Relaxed structures: Fd-3m YNi2(100) on Fm-3m Cu(100)

1 cell of YNi2(100) on 4 of Cu(100), with [01-1] along [011]; the film is strained by +0.5% and +0.5% in the plane and −0.4% along its normal. The learned potential PET-MAD placed the film on the substrate, for up to three pairs of terminations. DFT then relaxed up to 6 Å on each side of the interface, with the rest of the substrate held and the rest of the film rigid, and the same atoms of each slab alone.

The interface (28 Cu, 14 Ni and 7 Y atoms), relaxed in r2SCAN+rVV10:
49
Lattice="5.0479 0 0 0 5.0479 0 0 0 38.4" pbc="T T F"
Cu 0 2.523 7.402
Cu 2.524 2.523 7.402
Cu 0 5.047 7.402
Cu 2.524 5.047 7.402
Cu 1.261 1.261 9.12
Cu 3.785 1.261 9.12
Cu 1.261 3.784 9.12
Cu 3.785 3.784 9.12
Cu 0.001 0.001 10.898
Cu 2.525 0.001 10.898
Cu 0.001 2.525 10.898
Cu 2.525 2.525 10.898
Cu 1.262 1.262 12.652
Cu 3.786 1.262 12.652
Cu 1.262 3.786 12.652
Cu 3.786 3.786 12.652
Cu 2.523 0 14.434
Cu 5.047 0.004 14.406
Cu 2.523 2.521 14.434
Cu 5.047 2.517 14.407
Cu 1.239 1.258 16.211
Cu 3.804 1.258 16.211
Cu 1.223 3.783 16.18
Cu 3.821 3.783 16.18
Cu 2.521 2.553 17.878
Cu 2.522 5.005 17.879
Cu 5.044 2.489 18.046
Cu 5.046 0.035 18.057
Ni 1.253 3.775 19.699
Ni 3.784 3.775 19.698
Y 2.515 1.25 20.273
Ni 5.04 2.496 21.357
Ni 5.04 5.047 21.357
Y 2.516 3.774 22.188
Ni 1.258 1.243 23.074
Ni 3.774 1.243 23.073
Y 5.04 3.763 23.94
Ni 2.515 2.501 24.831
Ni 2.516 5.026 24.834
Y 5.039 1.241 25.716
Ni 1.248 3.765 26.593
Ni 3.776 3.765 26.591
Y 2.516 1.242 27.446
Ni 5.038 2.531 28.393
Ni 5.037 4.999 28.392
Y 2.516 3.765 29.173
Ni 1.266 1.242 30.015
Ni 3.755 1.241 30.017
Y 5.039 3.762 31.051

The strained slab of Fd-3m YNi2(100) alone (14 Ni and 7 Y atoms), relaxed in r2SCAN+rVV10:
21
Lattice="5.0479 0 0 0 5.0479 0 0 0 25.6" pbc="T T F"
Ni 1.239 3.729 7.18
Ni 3.766 3.729 7.18
Y 2.502 1.206 7.463
Ni 5.026 2.436 8.739
Ni 5.026 5.022 8.738
Y 2.502 3.73 9.531
Ni 1.238 1.206 10.428
Ni 3.766 1.206 10.428
Y 5.026 3.73 11.33
Ni 2.502 2.467 12.194
Ni 2.503 4.992 12.197
Y 5.026 1.207 13.08
Ni 1.234 3.731 13.957
Ni 3.763 3.731 13.955
Y 2.502 1.208 14.809
Ni 5.024 2.497 15.757
Ni 5.024 4.965 15.755
Y 2.502 3.731 16.536
Ni 1.253 1.209 17.378
Ni 3.741 1.208 17.38
Y 5.025 3.728 18.414

The interface (28 Cu, 14 Ni and 7 Y atoms), relaxed in r2SCAN+rVV10:
49
Lattice="5.0479 0 0 0 5.0479 0 0 0 38.4" pbc="T T F"
Cu 0 2.523 7.493
Cu 2.524 2.523 7.493
Cu 0 5.047 7.493
Cu 2.524 5.047 7.493
Cu 1.261 1.261 9.211
Cu 3.785 1.261 9.211
Cu 1.261 3.784 9.211
Cu 3.785 3.784 9.211
Cu 0.001 0.001 10.989
Cu 2.525 0.001 10.989
Cu 0.001 2.525 10.989
Cu 2.525 2.525 10.989
Cu 1.262 1.262 12.743
Cu 3.786 1.262 12.743
Cu 1.262 3.786 12.743
Cu 3.786 3.786 12.743
Cu 0.019 0 14.474
Cu 2.503 0 14.509
Cu 0.004 2.524 14.514
Cu 2.506 2.524 14.56
Cu 3.843 1.177 16.231
Cu 3.842 3.871 16.233
Cu 1.184 1.23 16.348
Cu 1.184 3.815 16.348
Cu 2.69 2.522 17.627
Cu 2.147 5.045 18.279
Cu 4.375 1.206 18.798
Cu 4.374 3.834 18.8
Y 1.66 2.52 19.867
Ni 0.546 5.044 20.649
Ni 3.07 5.044 20.662
Y 4.238 2.519 21.593
Ni 1.779 1.25 22.423
Ni 1.779 3.789 22.423
Y 4.325 5.044 23.309
Ni 0.53 2.52 24.186
Ni 3.049 2.52 24.198
Y 1.798 5.045 25.076
Ni 4.321 1.258 25.947
Ni 4.32 3.782 25.944
Y 1.798 2.521 26.835
Ni 0.514 5.044 27.708
Ni 3.077 5.045 27.708
Y 4.322 2.52 28.599
Ni 1.798 1.231 29.394
Ni 1.799 3.807 29.394
Y 4.326 5.043 30.639
Ni 0.513 2.517 30.955
Ni 3.087 2.518 30.955

The strained slab of Fd-3m YNi2(100) alone (14 Ni and 7 Y atoms), relaxed in r2SCAN+rVV10:
21
Lattice="5.0479 0 0 0 5.0479 0 0 0 25.6" pbc="T T F"
Y 1.783 2.571 7.205
Ni 0.489 0.023 8.22
Ni 3.078 0.023 8.22
Y 4.309 2.54 9.087
Ni 1.783 1.312 9.842
Ni 1.784 3.785 9.848
Y 4.307 0.004 10.801
Ni 0.532 2.528 11.671
Ni 3.035 2.527 11.67
Y 1.783 0.004 12.541
Ni 4.308 1.259 13.417
Ni 4.307 3.783 13.414
Y 1.784 2.522 14.305
Ni 0.5 5.045 15.178
Ni 3.063 5.045 15.178
Y 4.309 2.521 16.069
Ni 1.785 1.232 16.864
Ni 1.785 3.808 16.864
Y 4.312 5.043 18.108
Ni 0.5 2.518 18.425
Ni 3.073 2.519 18.425
